Relaxed structures from a DFT study of an O vacancy holding one H in amorphous Ga-Zn oxide (Ga:Zn = 1:1)

They can include metastable forms and reference structures, such as a clean host or a free molecule. Learned potentials proposed many of the starting structures, and made any amorphous part.

A periodic cell (Ga36HO89Zn36, charge -1), relaxed in HSE06:
162
Lattice="12.7133 0 0 0 12.7133 0 0 0 12.7133" pbc="T T T"
Zn 3.667 8.973 0.143
Zn 2.692 12.184 0.057
O 2.937 1.496 0.277
O 9.633 3.564 0.423
Ga 4.481 6.01 0.387
Ga 6.877 9.225 0.415
O 8.082 10.612 0.406
O 12.562 9.082 0.699
O 0.354 6.435 0.823
O 5.222 9.823 0.802
O 5.943 12.475 0.798
Ga 1.418 2.347 0.895
O 2.979 5.033 0.853
Ga 7.805 12.354 0.944
O 7.063 2.452 1.097
Zn 12.427 12.298 1.108
Zn 5.005 1.625 1.163
O 10.809 11.261 1.333
Ga 6.321 4.044 1.547
O 0.113 1.321 1.616
O 2.959 8.092 1.727
Zn 1.138 7.882 1.84
Zn 9.341 8.248 1.836
O 3.171 11.391 1.818
Zn 9.501 4.743 1.925
O 7.423 8.318 1.968
Ga 5.004 11.321 1.977
O 5.199 6.416 2.102
O 4.795 3.373 2.293
O 10.162 6.539 2.282
Ga 11.817 9.828 2.292
O 1.73 3.179 2.504
O 8.412 12.697 2.607
O 0.283 11.148 2.683
Ga 3.202 4.209 2.787
O 7.551 4.76 2.752
Zn 7.025 6.616 2.833
O 5.036 0.714 3.044
Ga 3.875 7.289 3.063
O 10.116 9.512 3.133
Zn 9.929 11.672 3.162
O 12.589 8.28 3.312
Ga 1.979 11.311 3.277
O 6.128 10.93 3.381
Zn 0.826 1.615 3.484
O 9.864 3.725 3.534
Zn 6.816 0.091 3.629
Ga 11.419 6.834 3.584
O 2.894 5.849 3.675
Zn 6.492 9.114 3.68
O 12.443 5.334 3.791
O 1.953 0.203 4.131
O 4.703 8.441 4.226
Ga 4.985 2.077 4.263
Ga 8.165 3.535 4.271
O 2.136 9.748 4.295
Ga 11.438 3.953 4.424
O 6.856 2.235 4.46
O 7.6 7.614 4.535
O 3.68 3.313 4.559
O 12.274 2.375 4.746
Zn 1.37 5.667 4.826
Zn 9.455 8.621 4.796
O 10.588 12.229 4.859
Zn 0.547 8.925 5.148
O 10.78 7.293 5.245
Ga 3.665 9.59 5.263
Zn 10.798 1.257 5.505
Zn 2.978 0.262 5.716
O 8.048 4.806 5.691
O 4.018 11.28 5.743
O 9.11 2.363 5.754
O 4.805 1.179 6.019
Ga 7.425 6.52 6.014
O 0.933 7.149 6.123
O 9.374 9.94 6.147
Zn 7.509 1.256 6.213
Ga 2.943 3.36 6.221
O 1.442 4.369 6.225
O 11.086 4.531 6.202
Zn 11.119 10.997 6.232
H 6.157 9.357 6.414
Zn 5.602 12.064 6.474
O 0.051 10.083 6.583
Zn 8.108 11.33 6.623
O 2.079 1.763 6.727
Ga 9.44 3.911 6.717
Zn 11.694 6.356 6.676
Zn 0.194 2.973 6.761
O 5.662 6.585 6.803
O 3.524 8.526 6.855
O 11.383 1.933 7.31
Ga 5.346 8.39 7.348
O 4.299 3.806 7.424
O 8.322 7.078 7.477
Ga 2.174 7.392 7.458
Zn 5.084 2.042 7.843
Zn 9.06 8.812 7.793
O 6.971 2.069 7.912
Ga 4.869 5.419 8.026
O 10.836 11.878 8.062
Zn 1.017 10.435 8.183
O 8.04 10.398 8.366
O 5.133 11.428 8.364
O 8.968 4.078 8.451
O 3.129 6.089 8.463
Zn 2.1 1.522 8.607
O 11.773 6.298 8.647
Ga 10.906 0.899 8.692
O 1.308 8.337 8.788
O 10.729 8.952 8.84
O 2.018 11.995 8.761
Zn 7.878 5.763 8.875
O 1.195 3.512 8.966
O 5.67 8.745 9.139
O 3.989 1.251 9.226
Ga 8.147 2.581 9.192
Ga 6.464 10.478 9.226
Ga 12.225 7.969 9.264
O 9.175 1.042 9.436
Ga 10.929 10.669 9.418
Ga 3.753 12.087 9.369
O 6.003 5.574 9.483
Ga 2.426 4.711 9.626
Ga 10.8 5.4 9.988
O 12.695 10.627 10.002
O 12.064 1.058 10.075
O 9.178 6.247 10.133
O 11.288 3.651 10.327
Ga 0.192 2.723 10.351
O 3.748 3.805 10.534
O 6.928 11.724 10.543
Zn 0.754 12.46 10.451
O 1.739 1.545 10.611
Zn 5.732 7.352 10.556
Ga 8.618 12.44 10.64
Zn 2.216 7.65 10.688
O 7.604 3.129 10.839
O 9.926 11.185 10.842
O 1.673 5.83 10.892
O 12.54 8.195 11.05
Ga 3.5 1.998 11.098
Zn 5.727 3.811 11.072
O 3.858 11.958 11.194
Zn 8.88 7.447 11.478
O 2.316 9.309 11.565
Zn 5.618 12.691 11.569
O 7.129 8.139 11.682
Ga 0.586 9.867 11.747
O 5.219 1.893 11.764
O 11.184 5.852 11.773
O 4.208 7.249 11.774
O 8.542 0.658 12.264
O 0.581 3.537 12.34
Zn 11.261 3.976 12.309
O 0.841 11.674 12.303
Ga 8.277 2.516 12.466
Ga 1.404 5.253 12.634
Ga 11.767 7.407 12.556
Zn 9.935 10.354 12.591
O 5.926 4.933 12.681
O 10.061 8.346 12.693

A periodic cell (Ga36O90Zn36), relaxed in r2SCAN:
162
Lattice="12.7133 0 0 0 12.7133 0 0 0 12.7133" pbc="T T T"
Zn 3.636 9.001 0.061
Zn 2.643 12.173 0.113
O 2.878 1.492 0.241
Ga 6.904 9.27 0.231
Ga 4.435 6.084 0.383
O 9.631 3.574 0.462
O 8.089 10.633 0.541
O 12.496 9.097 0.697
O 5.234 9.748 0.711
Ga 1.356 2.355 0.829
O 2.948 5.045 0.801
O 0.345 6.449 0.792
O 5.907 12.456 0.854
Zn 5.118 1.596 1.148
Zn 12.347 12.339 1.088
Ga 7.774 12.369 1.087
O 7.02 2.54 1.157
O 7.558 7.86 1.215
O 10.73 11.344 1.391
O 0.015 1.376 1.543
Ga 6.332 4.194 1.503
O 2.925 8.117 1.659
Zn 9.342 8.254 1.689
Zn 1.098 7.919 1.81
O 3.178 11.351 1.818
Zn 9.511 4.859 1.874
Ga 5.009 11.161 1.909
O 5.123 6.436 2.112
O 10.324 6.602 2.079
O 4.768 3.487 2.247
Ga 11.748 9.855 2.289
O 1.659 3.208 2.431
O 0.228 11.176 2.636
Ga 3.08 4.295 2.69
O 7.545 4.916 2.712
Zn 6.954 6.829 2.697
O 8.278 12.706 2.785
Ga 3.794 7.336 3.052
O 10.031 9.485 3.056
O 5.111 0.805 3.167
Ga 1.922 11.317 3.206
Zn 9.88 11.75 3.213
O 12.57 8.315 3.311
O 6.059 10.8 3.343
Zn 0.714 1.662 3.41
O 9.852 3.888 3.535
Ga 11.439 6.824 3.516
O 2.801 5.884 3.64
Ga 5.077 2.463 3.848
O 12.462 5.33 3.793
Zn 6.688 12.581 3.925
O 1.877 0.25 3.997
Ga 8.149 3.739 4.234
O 4.522 8.441 4.296
Zn 6.326 9.242 4.348
O 2.024 9.813 4.301
Ga 11.449 3.951 4.423
O 7.572 7.678 4.417
O 3.606 3.301 4.499
O 6.714 2.656 4.641
O 12.2 2.345 4.695
Zn 9.46 8.646 4.728
Zn 1.352 5.64 4.871
O 10.565 12.24 4.913
Zn 0.461 8.934 5.148
O 10.708 7.24 5.16
Ga 3.515 9.638 5.299
Zn 2.776 0.18 5.604
Zn 10.794 1.281 5.564
O 8.143 4.929 5.697
O 9.115 2.442 5.786
O 3.843 11.36 5.825
Ga 7.447 6.606 5.945
O 6.976 12.466 5.951
O 0.886 7.142 6.118
Ga 2.975 3.327 6.196
O 1.449 4.286 6.234
O 9.452 9.835 6.198
Zn 7.392 1.64 6.274
O 11.167 4.541 6.261
O 6.21 9.654 6.28
Zn 11.103 11.014 6.272
O 0.011 10.048 6.632
Ga 9.463 3.991 6.731
Zn 11.622 6.456 6.652
O 5.658 6.63 6.676
Zn 8.018 10.995 6.696
O 2.64 1.615 6.803
Zn 5.46 11.505 6.795
O 3.463 8.589 6.885
Zn -0.001 3.372 7.133
O 4.4 3.801 7.327
Ga 5.312 8.41 7.279
O 11.418 1.96 7.369
O 8.331 7.074 7.449
Ga 2.144 7.395 7.442
Ga 4.891 5.458 7.915
Zn 9.103 8.743 7.859
O 6.873 2.251 8.045
O 10.829 11.887 8.094
Zn 0.979 10.382 8.24
Zn 5.039 2.342 8.428
O 3.124 6.048 8.356
O 9.02 4.154 8.49
O 8.108 10.306 8.535
Zn 2.149 1.289 8.589
O 11.674 6.29 8.614
Ga 10.877 0.911 8.731
O 5.159 11.125 8.658
Zn 7.828 5.808 8.845
O 1.262 8.305 8.785
O 2.036 11.909 8.833
O 1.097 3.556 8.906
O 5.665 8.553 9.038
O 10.677 8.923 8.993
Ga 8.184 2.665 9.258
Ga 12.185 7.921 9.302
O 4.044 1.067 9.362
O 5.976 5.52 9.427
O 9.136 1.08 9.464
Ga 2.437 4.683 9.539
Ga 10.868 10.681 9.462
Ga 3.763 11.888 9.521
Ga 6.605 10.162 9.564
Ga 10.661 5.381 9.955
O 12.65 10.616 10.036
O 12.01 1.053 10.147
O 9.063 6.296 10.176
Ga 0.151 2.726 10.333
O 11.208 3.627 10.273
O 3.801 3.67 10.305
O 1.721 1.55 10.511
Zn 5.69 7.295 10.482
Zn 0.691 12.454 10.496
O 6.952 11.707 10.64
Zn 2.093 7.669 10.674
Ga 8.595 12.5 10.717
O 1.76 5.798 10.844
O 7.605 3.176 10.905
O 9.948 11.292 10.904
Ga 3.481 1.922 11.119
Zn 5.717 3.822 11.066
O 12.623 8.117 11.068
Zn 8.822 7.775 11.242
O 7.102 8.722 11.155
O 3.861 11.895 11.342
O 2.289 9.348 11.507
Zn 5.627 12.674 11.599
O 11.207 5.827 11.702
O 4.25 7.295 11.747
O 5.216 1.897 11.805
Ga 0.542 9.865 11.764
O 0.554 3.54 12.246
Zn 11.211 3.967 12.264
O 0.802 11.681 12.331
O 8.498 0.682 12.374
Ga 8.265 2.536 12.535
Ga 11.699 7.384 12.546
O 10.074 8.445 12.509
O 5.867 4.996 12.624
Ga 1.357 5.266 12.575
Zn 9.924 10.432 12.623

A periodic cell (Ga36HO89Zn36, charge +1), relaxed in r2SCAN:
162
Lattice="12.7133 0 0 0 12.7133 0 0 0 12.7133" pbc="T T T"
Zn 3.638 9.011 0.03
O 2.898 1.496 0.126
Zn 2.678 12.143 0.128
Ga 6.88 9.337 0.274
O 9.64 3.585 0.442
Ga 4.409 6.082 0.376
O 8.016 10.744 0.59
O 12.5 9.085 0.705
O 5.201 9.842 0.691
Ga 1.384 2.334 0.81
O 2.942 5.017 0.803
O 0.328 6.428 0.779
Zn 4.989 1.793 0.874
O 7 2.565 1.117
Zn 12.358 12.309 1.097
O 5.774 12.614 1.06
O 7.52 7.91 1.231
Ga 7.671 12.478 1.168
O 10.727 11.331 1.386
O 0.082 1.328 1.544
Ga 6.309 4.215 1.492
O 2.942 8.106 1.622
Zn 9.319 8.247 1.701
Zn 9.531 4.878 1.83
Zn 1.115 7.874 1.8
O 3.14 11.397 1.902
Ga 4.959 11.126 2.004
O 5.096 6.366 2.134
O 10.327 6.616 2.066
O 4.76 3.341 2.192
Ga 11.759 9.818 2.297
O 1.727 3.129 2.435
Ga 3.082 4.298 2.698
O 7.528 4.979 2.668
Zn 6.892 6.905 2.727
O 0.159 11.186 2.724
O 8.206 12.683 2.888
Ga 3.771 7.33 3.047
O 10.019 9.499 3.067
Zn 9.823 11.667 3.138
O 12.569 8.276 3.301
Ga 1.861 11.329 3.296
Zn 0.775 1.609 3.428
O 6.042 10.713 3.42
O 9.839 3.908 3.513
Ga 11.451 6.776 3.507
O 2.696 5.918 3.565
O 12.449 5.271 3.785
Ga 5.1 2.501 3.886
O 4.893 0.722 3.991
Zn 6.595 12.512 4.01
O 1.865 0.214 4.146
Ga 8.127 3.839 4.141
O 4.471 8.421 4.309
O 1.991 9.787 4.328
Ga 11.435 3.892 4.41
O 6.804 2.651 4.526
O 3.716 3.525 4.478
O 7.528 7.718 4.458
O 12.122 2.251 4.598
Zn 9.434 8.572 4.703
Zn 6.198 9.277 4.71
Zn 1.342 5.581 4.874
O 10.332 12.166 5.037
O 10.712 7.203 5.148
Zn 0.465 8.846 5.151
Zn 3.412 0.263 5.254
Ga 3.456 9.609 5.355
Zn 10.812 1.261 5.607
O 8.14 4.919 5.67
O 9.164 2.367 5.894
O 4.037 11.251 5.865
Zn 8.674 11.502 5.902
Ga 7.421 6.586 5.954
O 7.059 12.409 6.002
O 0.869 7.07 6.134
Zn 7.38 1.666 6.213
Ga 3.028 3.315 6.157
O 1.435 4.154 6.159
O 9.495 9.823 6.157
O 11.166 4.473 6.262
Zn 11.236 10.953 6.338
Zn 11.608 6.397 6.648
O 3.017 1.556 6.714
Ga 9.432 3.983 6.719
O 5.66 6.613 6.668
O 0.072 9.977 6.662
Zn 5.714 11.144 6.8
O 3.446 8.562 6.928
Zn 12.707 3.359 7.171
Ga 5.403 8.494 7.155
O 4.427 3.82 7.299
O 11.579 1.798 7.387
O 8.364 7.064 7.424
Ga 2.141 7.36 7.448
Zn 9.143 8.74 7.758
Ga 4.883 5.465 7.908
O 6.857 2.218 7.989
O 10.649 11.838 8.113
Zn 4.985 2.217 8.219
Zn 1.07 10.284 8.27
Zn 2.241 1.072 8.378
O 3.111 6.024 8.359
O 8.992 4.16 8.481
O 8.01 10.208 8.515
H 8.479 11.051 8.54
O 11.599 6.272 8.611
O 5.227 11.02 8.695
Ga 10.857 0.88 8.764
Zn 7.808 5.832 8.837
O 1.221 8.254 8.789
O 2.101 11.81 8.832
O 1.006 3.655 8.902
O 5.807 8.463 8.952
O 10.661 8.947 8.967
Ga 8.139 2.656 9.221
O 4.085 0.981 9.312
Ga 12.134 7.886 9.298
O 5.962 5.491 9.435
O 9.112 1.079 9.49
Ga 2.4 4.684 9.532
Ga 10.918 10.674 9.517
Ga 3.827 11.816 9.522
Ga 6.559 10.083 9.705
Ga 10.603 5.349 9.959
O 12.679 10.636 10.039
O 11.967 1.007 10.204
O 9.016 6.299 10.2
O 1.724 1.518 10.306
Ga 0.135 2.689 10.268
O 11.176 3.595 10.262
O 3.757 3.672 10.283
Zn 5.626 7.266 10.425
Zn 0.732 12.464 10.503
Zn 2.032 7.66 10.668
O 6.975 11.711 10.67
Ga 8.598 12.554 10.812
O 7.594 3.199 10.87
O 1.76 5.8 10.861
O 9.894 11.263 10.904
Ga 3.471 1.906 10.961
Zn 5.699 3.871 10.962
O 12.564 8.135 11.063
O 7.068 8.795 11.186
Zn 8.778 7.773 11.266
O 3.897 11.819 11.354
O 2.273 9.331 11.486
O 5.229 1.872 11.645
O 11.179 5.813 11.696
Zn 5.626 12.637 11.658
O 4.275 7.316 11.758
Ga 0.537 9.861 11.778
O 0.568 3.504 12.225
Zn 11.238 3.937 12.243
O 0.829 11.67 12.343
O 8.466 0.723 12.444
Ga 8.251 2.596 12.503
Ga 11.671 7.371 12.545
O 10.036 8.458 12.525
O 5.814 4.966 12.604
Ga 1.349 5.239 12.572
Zn 9.844 10.446 12.653

A periodic cell (Ga36HO89Zn36, charge +1), relaxed in HSE06:
162
Lattice="12.7133 0 0 0 12.7133 0 0 0 12.7133" pbc="T T T"
Zn 3.642 8.973 0.046
O 2.884 1.502 0.115
Zn 2.677 12.151 0.128
Ga 6.881 9.335 0.272
O 9.638 3.583 0.432
Ga 4.42 6.064 0.388
O 8.014 10.743 0.581
O 12.498 9.092 0.693
O 5.203 9.847 0.671
Ga 1.381 2.339 0.81
O 2.944 5.02 0.812
O 0.337 6.441 0.764
Zn 4.987 1.786 0.871
O 7.005 2.554 1.109
Zn 12.365 12.309 1.098
O 5.776 12.609 1.054
O 7.521 7.919 1.237
Ga 7.668 12.473 1.161
O 10.734 11.33 1.387
O 0.084 1.331 1.54
Ga 6.316 4.194 1.495
O 2.94 8.117 1.655
Zn 9.328 8.229 1.695
Zn 9.534 4.856 1.84
Zn 1.111 7.881 1.794
O 3.141 11.404 1.902
Ga 4.955 11.119 1.985
O 5.094 6.365 2.14
O 10.315 6.6 2.092
O 4.768 3.333 2.196
Ga 11.76 9.817 2.29
O 1.739 3.122 2.432
Ga 3.088 4.29 2.699
O 7.524 4.967 2.665
Zn 6.895 6.893 2.719
O 0.171 11.173 2.709
O 8.196 12.664 2.88
Ga 3.769 7.316 3.058
O 10.029 9.491 3.057
Zn 9.831 11.679 3.13
O 12.568 8.277 3.296
Ga 1.864 11.326 3.295
Zn 0.771 1.609 3.425
O 6.019 10.704 3.407
O 9.829 3.894 3.525
Ga 11.451 6.784 3.512
O 2.705 5.902 3.572
O 12.435 5.276 3.8
Ga 5.107 2.505 3.889
O 4.896 0.733 3.992
Zn 6.58 12.492 4.003
O 1.859 0.208 4.145
Ga 8.12 3.85 4.146
O 4.463 8.403 4.323
O 2.002 9.796 4.337
Ga 11.426 3.894 4.415
O 6.804 2.664 4.532
O 3.727 3.524 4.479
O 7.529 7.707 4.46
O 12.115 2.259 4.588
Zn 9.44 8.576 4.7
Zn 6.194 9.258 4.685
Zn 1.34 5.571 4.873
O 10.339 12.168 5.034
Zn 0.48 8.845 5.15
Zn 3.41 0.264 5.244
O 10.724 7.217 5.152
Ga 3.467 9.61 5.357
Zn 10.817 1.268 5.606
O 8.14 4.928 5.67
O 9.165 2.362 5.903
O 4.039 11.253 5.86
Zn 8.688 11.516 5.897
Ga 7.414 6.59 5.961
O 7.063 12.402 5.988
O 0.88 7.066 6.135
Zn 7.382 1.659 6.208
Ga 3.04 3.321 6.154
O 1.44 4.136 6.151
O 9.488 9.827 6.153
O 11.155 4.47 6.266
Zn 11.229 10.95 6.349
Zn 11.616 6.39 6.643
O 3.054 1.565 6.719
Ga 9.422 3.979 6.716
O 5.659 6.615 6.681
O 0.076 9.988 6.652
Zn 5.706 11.166 6.811
O 3.441 8.565 6.929
Zn 12.707 3.363 7.174
Ga 5.395 8.494 7.166
O 4.421 3.834 7.305
O 11.59 1.791 7.39
O 8.348 7.071 7.43
Ga 2.145 7.362 7.448
Zn 9.135 8.747 7.754
Ga 4.881 5.471 7.918
O 6.84 2.174 7.988
O 10.651 11.845 8.12
Zn 4.966 2.2 8.183
Zn 1.07 10.294 8.259
Zn 2.248 1.06 8.37
O 3.107 6.027 8.361
O 8.955 4.133 8.465
O 8.008 10.205 8.528
H 8.471 11.045 8.55
O 11.6 6.292 8.614
O 5.226 11.036 8.706
Ga 10.854 0.887 8.763
Zn 7.824 5.818 8.842
O 1.219 8.258 8.781
O 2.104 11.813 8.828
O 1.006 3.671 8.907
O 10.67 8.966 8.948
O 5.774 8.482 8.966
Ga 8.116 2.635 9.212
O 4.077 0.985 9.317
Ga 12.133 7.909 9.284
O 5.964 5.503 9.435
O 9.111 1.075 9.49
Ga 2.403 4.691 9.539
Ga 10.92 10.683 9.52
Ga 3.823 11.824 9.525
Ga 6.553 10.086 9.707
Ga 10.631 5.374 9.975
O 12.679 10.643 10.038
O 11.962 1.025 10.199
O 9.034 6.296 10.199
O 1.716 1.529 10.296
Ga 0.137 2.7 10.262
O 11.191 3.619 10.26
O 3.75 3.675 10.29
Zn 5.623 7.269 10.43
Zn 0.721 12.477 10.504
Zn 2.004 7.668 10.654
O 6.978 11.712 10.669
Ga 8.599 12.55 10.812
O 7.586 3.174 10.866
O 1.774 5.804 10.87
O 9.896 11.265 10.905
Ga 3.462 1.909 10.957
Zn 5.694 3.86 10.976
O 12.561 8.15 11.047
O 7.073 8.791 11.187
Zn 8.774 7.762 11.279
O 3.89 11.827 11.35
O 2.271 9.316 11.507
O 5.214 1.87 11.646
O 11.187 5.824 11.707
Zn 5.62 12.636 11.651
O 4.295 7.301 11.784
Ga 0.547 9.871 11.775
O 0.572 3.514 12.233
Zn 11.239 3.943 12.239
O 0.828 11.676 12.335
O 8.467 0.718 12.441
Ga 8.254 2.587 12.497
Ga 11.686 7.386 12.533
O 10.043 8.455 12.527
O 5.819 4.951 12.618
Ga 1.358 5.242 12.575
Zn 9.842 10.449 12.655

A periodic cell (Ga36HO89Zn36, charge +1), relaxed in r2SCAN:
162
Lattice="12.7133 0 0 0 12.7133 0 0 0 12.7133" pbc="T T T"
O 10.053 8.405 0.019
Zn 3.629 8.953 0.048
Zn 2.548 12.324 0.089
O 2.993 1.616 0.3
O 9.63 3.549 0.393
Ga 4.439 6.009 0.404
Ga 6.89 9.236 0.389
O 7.983 10.718 0.401
O 5.204 9.897 0.459
Zn 5.001 1.806 0.834
O 2.95 5.011 0.844
O 12.58 9.104 0.775
O 5.755 12.631 0.839
Ga 1.429 2.412 0.941
O 0.431 6.493 0.857
O 7.018 2.504 1.037
Ga 7.636 12.43 1.042
Zn 12.351 12.315 1.186
O 10.731 11.291 1.395
Ga 6.395 4.161 1.465
O 0.177 1.31 1.643
O 3.048 8.203 1.734
Ga 4.835 11.208 1.724
Zn 9.601 4.834 1.818
O 3.028 11.447 1.774
Zn 1.227 7.893 1.922
Zn 9.318 8.244 1.871
O 7.397 8.392 1.987
O 5.183 6.355 2.124
O 4.811 3.392 2.165
O 10.3 6.597 2.208
Ga 11.802 9.817 2.35
O 1.779 3.165 2.595
O 7.632 4.883 2.642
Ga 3.137 4.361 2.737
O 0.172 11.188 2.82
O 8.164 12.643 2.751
Zn 6.986 6.705 2.881
Ga 3.934 7.372 3.087
Zn 9.743 11.597 3.136
O 10.122 9.494 3.178
O 5.753 10.88 3.212
Ga 1.912 11.3 3.294
O 12.636 8.276 3.366
Zn 0.839 1.586 3.521
O 9.957 3.876 3.481
O 2.773 6.013 3.586
Ga 11.468 6.82 3.614
Ga 5.158 2.574 3.848
Zn 6.646 9.283 3.758
O 4.874 0.814 3.889
O 12.508 5.328 3.85
Zn 6.546 12.523 3.892
O 1.884 0.153 4.215
Ga 8.274 3.76 4.2
O 4.853 8.409 4.29
O 2.206 9.718 4.262
Ga 11.519 3.914 4.419
H 7.911 10.197 4.449
O 6.855 2.662 4.474
O 3.88 3.703 4.497
O 7.654 7.559 4.566
O 12.211 2.277 4.728
Zn 9.439 8.607 4.826
Zn 1.425 5.644 4.894
O 10.251 12.123 5.02
Zn 0.617 8.919 5.146
Zn 3.491 0.292 5.199
Ga 3.756 9.603 5.204
O 10.776 7.247 5.276
Zn 10.766 1.206 5.522
O 9.185 2.441 5.718
O 8.192 4.899 5.703
Zn 8.514 11.215 5.71
O 4.164 11.263 5.735
O 7.098 12.489 5.849
Zn 7.439 1.658 6.128
Ga 3.143 3.414 6.13
O 1.499 4.162 6.149
Ga 7.462 6.547 6.072
O 1 7.13 6.166
O 11.222 4.504 6.282
Zn 11.219 10.967 6.319
O 9.594 9.77 6.391
O 0.138 10.068 6.589
O 3.225 1.633 6.668
Ga 9.503 3.958 6.729
Zn 11.773 6.402 6.691
Zn 5.71 11.523 6.769
O 5.718 6.693 6.89
O 3.629 8.601 6.866
Zn 0.018 3.239 6.982
O 11.442 1.851 7.332
O 4.437 3.898 7.395
Ga 2.252 7.485 7.473
Ga 5.382 8.421 7.55
O 6.625 9.817 7.452
O 8.339 6.973 7.596
Zn 9.401 8.462 7.741
O 6.79 2.037 7.916
Zn 4.923 2.099 8.03
Ga 4.904 5.491 8.075
O 10.818 11.83 8.109
Zn 1.007 10.482 8.22
Zn 2.082 1.47 8.307
O 8.928 3.988 8.438
O 3.122 6.095 8.445
O 4.844 11.427 8.55
Ga 10.833 0.864 8.708
O 11.864 6.314 8.667
O 1.208 3.336 8.812
O 1.364 8.407 8.806
O 1.813 12.181 8.756
Zn 7.905 5.638 8.984
O 10.76 8.914 8.98
Ga 8.047 2.519 9.155
O 3.797 1.289 9.317
Ga 12.319 7.977 9.335
Ga 6.134 10.346 9.277
O 9.068 0.976 9.406
O 5.377 8.64 9.408
Ga 2.365 4.689 9.542
Ga 10.954 10.659 9.495
Ga 3.507 12.145 9.5
O 6.019 5.521 9.56
O 12.71 10.625 10.046
Ga 10.899 5.468 10.063
O 9.25 6.255 10.133
O 11.901 1.044 10.161
Ga 0.161 2.648 10.32
O 11.374 3.711 10.313
O 6.9 11.597 10.412
O 3.682 3.841 10.493
Zn 0.626 12.505 10.536
Zn 5.76 7.226 10.704
Zn 2.248 7.618 10.691
Ga 8.552 12.412 10.679
O 1.607 1.563 10.781
O 7.596 3.169 10.798
O 1.578 5.798 10.809
O 9.83 11.125 10.845
Zn 5.702 3.852 10.97
Ga 3.403 2.052 11.073
O 12.554 8.178 11.127
O 3.754 11.999 11.294
Zn 8.954 7.438 11.501
O 2.299 9.33 11.494
Zn 5.577 12.633 11.505
O 5.219 1.892 11.561
O 7.179 8.07 11.723
O 4.117 7.192 11.769
Ga 0.581 9.865 11.807
O 11.18 5.862 11.881
O 8.386 0.651 12.272
Zn 11.292 3.944 12.334
Ga 8.262 2.536 12.413
O 0.555 3.586 12.433
O 0.744 11.685 12.362
O 5.888 4.969 12.603
Ga 1.368 5.284 12.597
Ga 11.767 7.435 12.668
Zn 9.86 10.4 12.652
